Relaxed point defects in InCaSrNaO4 (P2/c)

Each is one defect in a periodic cell, named by the atoms that it adds and removes. Nearby atoms may have rearranged, and its site needn't be the most stable one. Unless it was free, the lattice is the bulk crystal's, which may come from another functional.

One interstitial H atom (Ca8HIn8Na8O32Sr8, charge +1), loosely relaxed in r2SCAN:
65
Lattice="4.0102 -6.6786 5.4958 4.0102 6.6786 5.4958 -4.0295 0 10.9918" pbc="T T T"
O 0.301 -0.569 2.764
H 0.349 1.387 3.038
Sr 1.503 -2.396 4.096
Na 1.784 0.753 4.252
O 2.771 -0.782 5.497
O -0.723 0.77 5.499
O 2.615 -4.225 5.557
O 2.642 2.452 5.576
In 3.377 -5.946 6.675
Ca 3.502 -2.446 6.855
Na 0.483 -0.795 6.869
In 3.539 0.816 6.888
Sr 0.504 2.431 6.859
Ca 3.527 4.216 6.866
O -1.719 -0.735 8.247
O 1.742 0.743 8.204
O 4.419 2.464 8.173
O 4.445 -4.343 8.286
O 1.621 -2.454 8.309
O 4.301 -0.769 8.264
O 1.634 4.263 8.3
Sr -0.513 -2.395 9.613
Sr 5.528 -2.416 9.628
In 2.506 -0.812 9.615
Na -0.474 0.813 9.579
Na 5.476 0.805 9.574
Ca 2.505 2.468 9.608
In 2.511 5.896 9.601
Ca 2.401 -4.198 9.668
O 3.394 -2.454 10.903
O 6.712 -0.799 10.897
O 3.411 4.255 10.89
O 0.716 -0.723 10.962
O -2.798 0.74 11.01
O 3.293 0.747 11.003
O 0.601 2.453 11.048
O 0.578 -4.214 11.064
Sr -1.47 2.395 12.32
Sr 4.487 2.451 12.348
Ca 1.504 4.235 12.338
In 1.501 -5.853 12.359
Ca 1.489 -2.441 12.365
Na -1.519 -0.789 12.35
Na 4.453 -0.804 12.376
In 1.506 0.825 12.359
O 2.401 -4.22 13.655
O -0.29 0.741 13.729
O 5.759 0.775 13.658
O 2.396 2.461 13.653
O -0.403 -2.436 13.815
O 2.287 -0.734 13.76
O -0.412 4.211 13.786
Ca 0.504 -4.213 15.086
Sr 3.52 -2.406 15.101
In 0.522 -0.83 15.118
Na 3.477 0.815 15.112
Ca 0.517 2.466 15.104
In 0.504 5.844 15.06
O 1.401 -2.478 16.438
O 4.738 -0.714 16.44
O 1.385 4.248 16.408
O 1.276 0.735 16.513
Na 2.501 -0.81 17.858
Sr 2.501 2.421 17.859
O 3.728 0.735 19.198

One interstitial H atom (Ca8HIn8Na8O32Sr8, charge -1), loosely relaxed in r2SCAN:
65
Lattice="4.0102 -6.6786 5.4958 4.0102 6.6786 5.4958 -4.0295 0 10.9918" pbc="T T T"
O 0.304 -0.733 2.759
Sr 1.508 -2.426 4.114
Na 1.5 0.823 4.122
O 2.579 -4.238 5.548
O 2.68 -0.726 5.475
O -0.646 0.784 5.51
O 2.606 2.44 5.596
In 3.512 -5.84 6.859
Ca 3.481 -2.467 6.852
Na 0.486 -0.804 6.859
In 3.494 0.809 6.873
Sr 0.505 2.429 6.902
Ca 3.524 4.214 6.867
O 4.419 -4.21 8.157
O 1.725 0.724 8.227
O 4.419 2.433 8.172
O 1.595 -2.453 8.316
O 4.292 -0.763 8.266
O -1.744 -0.743 8.25
O 1.62 4.23 8.318
Ca 2.505 -4.219 9.619
Sr -0.533 -2.425 9.599
In 2.503 -0.833 9.624
Na -0.506 0.787 9.618
Na 5.498 0.793 9.635
Ca 2.512 2.453 9.623
In 2.56 5.879 9.597
Sr 5.51 -2.431 9.651
O 3.401 -2.461 10.939
O 3.413 4.223 10.916
O 0.596 -4.208 11.045
O 0.719 -0.781 10.957
O 6.73 -0.731 11.001
O 3.324 0.71 11.006
O -2.739 0.751 11.011
O 0.664 2.295 11.021
In 1.521 -5.846 12.346
Sr -1.487 2.471 12.342
Ca 1.385 4.229 12.332
Ca 1.487 -2.469 12.369
Na -1.519 -0.8 12.363
Na 4.529 -0.804 12.38
In 1.505 0.791 12.36
Sr 4.485 2.427 12.359
O 2.389 -4.242 13.669
O -0.307 0.742 13.716
O 5.756 0.769 13.688
O 2.383 2.44 13.663
O -0.45 -2.458 13.758
O 2.269 -0.74 13.764
O -0.38 4.201 14.066
Ca 0.461 -4.238 15.087
Sr 3.491 -2.395 15.146
In 0.444 -0.825 15.092
Na 3.512 0.808 15.105
Ca 0.501 2.434 15.141
In 0.495 5.858 15.146
O 1.187 -2.467 16.306
O 4.865 -0.612 16.358
O 1.253 0.715 16.525
O 1.428 4.223 16.47
H 3.465 -2.356 17.224
Na 2.395 -0.787 17.915
Sr 2.502 2.408 17.851
O 3.717 0.711 19.189

One interstitial H atom (Ca8HIn8Na8O32Sr8, atomic moments summing to 0.7 μB), loosely relaxed in r2SCAN:
65
Lattice="4.0102 -6.6786 5.4958 4.0102 6.6786 5.4958 -4.0295 0 10.9918" pbc="T T T"
O 0.291 -0.741 2.749
Sr 1.507 -2.425 4.106
Na 1.489 0.81 4.121
O 2.6 -4.242 5.547
O 2.711 -0.734 5.458
O -0.691 0.754 5.509
O 2.601 2.453 5.557
Na 0.519 -0.8 6.849
In 3.502 -5.863 6.851
Ca 3.493 -2.467 6.851
In 3.487 0.822 6.853
Sr 0.49 2.433 6.889
Ca 3.505 4.218 6.856
O 4.408 2.443 8.149
O 4.406 -4.231 8.152
O 1.722 0.734 8.211
O 1.603 -2.453 8.308
O -1.735 -0.749 8.26
O 4.292 -0.746 8.25
O 1.603 4.228 8.321
Ca 2.502 -4.228 9.613
Sr -0.505 -2.424 9.614
Sr 5.488 -2.436 9.625
In 2.504 -0.825 9.609
Na -0.484 0.793 9.594
Na 5.498 0.801 9.621
Ca 2.511 2.449 9.604
In 2.53 5.869 9.592
O 3.398 -2.456 10.916
O 6.744 -0.747 10.947
O 3.424 4.22 10.907
O 0.723 -0.757 10.962
O -2.749 0.73 10.995
O 3.302 0.722 11.003
O 0.638 2.391 11.048
O 0.602 -4.224 11.055
In 1.505 -5.863 12.35
Sr -1.531 2.353 12.335
Ca 1.554 4.217 12.325
Ca 1.505 -2.464 12.373
Na -1.52 -0.821 12.357
Na 4.501 -0.819 12.381
In 1.507 0.803 12.356
Sr 4.514 2.407 12.356
O 2.39 -4.239 13.671
O -0.292 0.727 13.703
O 5.745 0.744 13.69
O 2.4 2.445 13.659
O -0.427 -2.456 13.777
O 2.279 -0.747 13.77
O -0.413 4.21 13.872
Ca 0.472 -4.227 15.086
In 0.47 -0.829 15.094
Na 3.513 0.803 15.103
Ca 0.498 2.43 15.108
In 0.503 5.876 15.11
Sr 3.496 -2.405 15.203
O 1.295 -2.462 16.371
O 4.811 -0.691 16.409
O 1.38 4.224 16.398
O 1.249 0.743 16.5
H 3.458 -2.256 17.779
Sr 2.497 2.427 17.843
Na 2.303 -0.708 17.914
O 3.709 0.725 19.186

One interstitial H atom (Ca8HIn8Na8O32Sr8, charge +1), loosely relaxed in HSE06:
65
Lattice="4.0102 -6.6786 5.4958 4.0102 6.6786 5.4958 -4.0295 0 10.9918" pbc="T T T"
O 0.289 -0.579 2.761
H 0.341 1.421 3.03
Sr 1.505 -2.397 4.097
Na 1.787 0.75 4.25
O 2.783 -0.786 5.492
O -0.736 0.775 5.501
O 2.61 -4.231 5.567
O 2.635 2.449 5.583
In 3.371 -5.954 6.67
Ca 3.499 -2.448 6.852
Na 0.486 -0.793 6.867
In 3.537 0.816 6.888
Sr 0.503 2.429 6.856
Ca 3.529 4.208 6.865
O 1.754 0.748 8.202
O 4.426 2.462 8.164
O 4.45 -4.319 8.286
O 1.615 -2.45 8.316
O 4.288 -0.773 8.267
O -1.731 -0.741 8.251
O 1.633 4.266 8.308
Sr -0.513 -2.395 9.613
Sr 5.529 -2.411 9.632
In 2.507 -0.812 9.616
Na -0.471 0.811 9.577
Na 5.476 0.806 9.572
Ca 2.507 2.471 9.608
In 2.515 5.895 9.602
Ca 2.396 -4.19 9.673
O 3.397 -2.451 10.899
O 6.72 -0.807 10.891
O 3.42 4.256 10.882
O 0.729 -0.729 10.959
O -2.81 0.743 11.015
O 3.279 0.751 11.009
O 0.574 -4.214 11.072
O 0.598 2.451 11.056
Sr -1.467 2.399 12.318
Sr 4.487 2.45 12.35
Ca 1.507 4.229 12.339
In 1.501 -5.855 12.359
Ca 1.49 -2.445 12.369
Na -1.518 -0.791 12.352
Na 4.452 -0.804 12.378
In 1.505 0.821 12.36
O 2.405 -4.226 13.648
O 2.399 2.456 13.645
O -0.279 0.746 13.721
O 5.773 0.781 13.656
O -0.407 -2.437 13.826
O 2.276 -0.74 13.767
O -0.415 4.214 13.794
Ca 0.504 -4.212 15.088
Sr 3.521 -2.408 15.101
In 0.521 -0.83 15.117
Na 3.476 0.813 15.117
Ca 0.515 2.469 15.104
In 0.506 5.843 15.059
O 1.406 -2.478 16.429
O 4.753 -0.721 16.435
O 1.39 4.249 16.397
O 1.261 0.738 16.517
Na 2.502 -0.813 17.855
Sr 2.501 2.419 17.857
O 3.738 0.738 19.194

One interstitial H atom (Ca8HIn8Na8O32Sr8, charge -1), loosely relaxed in HSE06:
65
Lattice="4.0102 -6.6786 5.4958 4.0102 6.6786 5.4958 -4.0295 0 10.9918" pbc="T T T"
O 0.286 -0.734 2.767
Sr 1.508 -2.424 4.112
Na 1.5 0.826 4.122
O 2.693 -0.728 5.467
O -0.661 0.788 5.514
O 2.577 -4.238 5.555
O 2.607 2.44 5.607
Ca 3.486 -2.468 6.848
In 3.511 -5.839 6.859
Na 0.489 -0.807 6.855
In 3.495 0.808 6.871
Sr 0.504 2.429 6.904
Ca 3.526 4.215 6.868
O 4.42 -4.212 8.145
O 1.742 0.727 8.221
O 4.417 2.433 8.163
O 1.599 -2.453 8.322
O 4.28 -0.767 8.267
O -1.752 -0.748 8.259
O 1.62 4.23 8.327
Ca 2.506 -4.219 9.618
Sr -0.528 -2.424 9.599
Sr 5.513 -2.432 9.649
In 2.506 -0.832 9.621
Na -0.5 0.788 9.617
Na 5.494 0.795 9.636
Ca 2.51 2.451 9.625
In 2.556 5.879 9.598
O 3.403 -2.46 10.928
O 3.414 4.223 10.905
O 0.739 -0.784 10.952
O 6.746 -0.731 10.999
O -2.757 0.75 11.011
O 3.313 0.711 11.01
O 0.668 2.292 11.03
O 0.599 -4.214 11.057
In 1.52 -5.857 12.347
Sr -1.482 2.466 12.34
Ca 1.382 4.231 12.338
Ca 1.489 -2.469 12.367
Na -1.518 -0.798 12.363
Na 4.533 -0.806 12.379
In 1.507 0.795 12.358
Sr 4.484 2.428 12.359
O 2.386 -4.247 13.655
O -0.288 0.741 13.715
O 5.77 0.774 13.683
O 2.388 2.438 13.659
O -0.451 -2.457 13.762
O 2.254 -0.739 13.762
O -0.379 4.199 14.085
Ca 0.459 -4.239 15.085
Sr 3.486 -2.39 15.145
In 0.445 -0.827 15.092
Na 3.516 0.81 15.104
Ca 0.505 2.434 15.143
In 0.496 5.855 15.142
O 1.183 -2.468 16.29
O 4.879 -0.616 16.355
O 1.24 0.716 16.53
O 1.433 4.225 16.465
H 3.413 -2.324 17.246
Na 2.392 -0.794 17.917
Sr 2.501 2.407 17.852
O 3.73 0.715 19.184

One interstitial H atom (Ca8HIn8Na8O32Sr8, atomic moments summing to 0.8 μB), loosely relaxed in HSE06:
65
Lattice="4.0102 -6.6786 5.4958 4.0102 6.6786 5.4958 -4.0295 0 10.9918" pbc="T T T"
O 0.268 -0.805 2.798
Sr 1.51 -2.425 4.122
Na 1.58 0.779 4.189
O 2.573 -4.197 5.507
O 2.76 -0.756 5.48
O -0.735 0.745 5.512
O 2.638 2.438 5.599
In 3.43 -5.997 6.709
Ca 3.513 -2.436 6.865
Na 0.481 -0.814 6.872
In 3.521 0.816 6.876
Sr 0.505 2.417 6.852
Ca 3.54 4.172 6.884
H 4.302 -4.767 8.03
O -1.694 -0.769 8.221
O 1.737 0.736 8.212
O 4.423 2.433 8.163
O 1.625 -2.466 8.324
O 4.279 -0.733 8.274
O 1.597 4.211 8.306
O 4.601 -3.959 8.505
Sr -0.498 -2.422 9.612
In 2.505 -0.819 9.623
Na -0.512 0.798 9.605
Na 5.501 0.841 9.575
Ca 2.504 2.454 9.616
In 2.504 5.857 9.604
Ca 2.453 -4.211 9.67
Sr 5.558 -2.286 9.704
O 3.388 -2.427 10.939
O 6.801 -0.771 10.917
O -2.645 0.706 10.893
O 3.402 4.214 10.909
O 0.734 -0.744 10.961
O 3.277 0.741 11.021
O 0.591 -4.224 11.073
O 0.59 2.442 11.069
Sr -1.486 2.404 12.341
Ca 1.515 4.203 12.344
In 1.507 -5.871 12.353
Ca 1.488 -2.458 12.373
Na -1.525 -0.812 12.359
Na 4.408 -0.811 12.439
In 1.497 0.813 12.366
Sr 4.517 2.413 12.367
O 2.403 -4.231 13.636
O -0.288 0.738 13.712
O 2.395 2.438 13.653
O -0.402 -2.446 13.819
O 2.261 -0.75 13.775
O 5.66 0.727 13.756
O -0.388 4.229 13.812
Ca 0.498 -4.231 15.101
Sr 3.507 -2.43 15.108
In 0.496 -0.828 15.115
Na 3.517 0.798 15.104
Ca 0.488 2.454 15.11
In 0.565 5.837 15.053
O 1.396 -2.476 16.424
O 1.409 4.208 16.398
O 4.737 -0.757 16.461
O 1.264 0.728 16.513
Na 2.518 -0.823 17.849
Sr 2.503 2.406 17.855
O 3.747 0.728 19.184
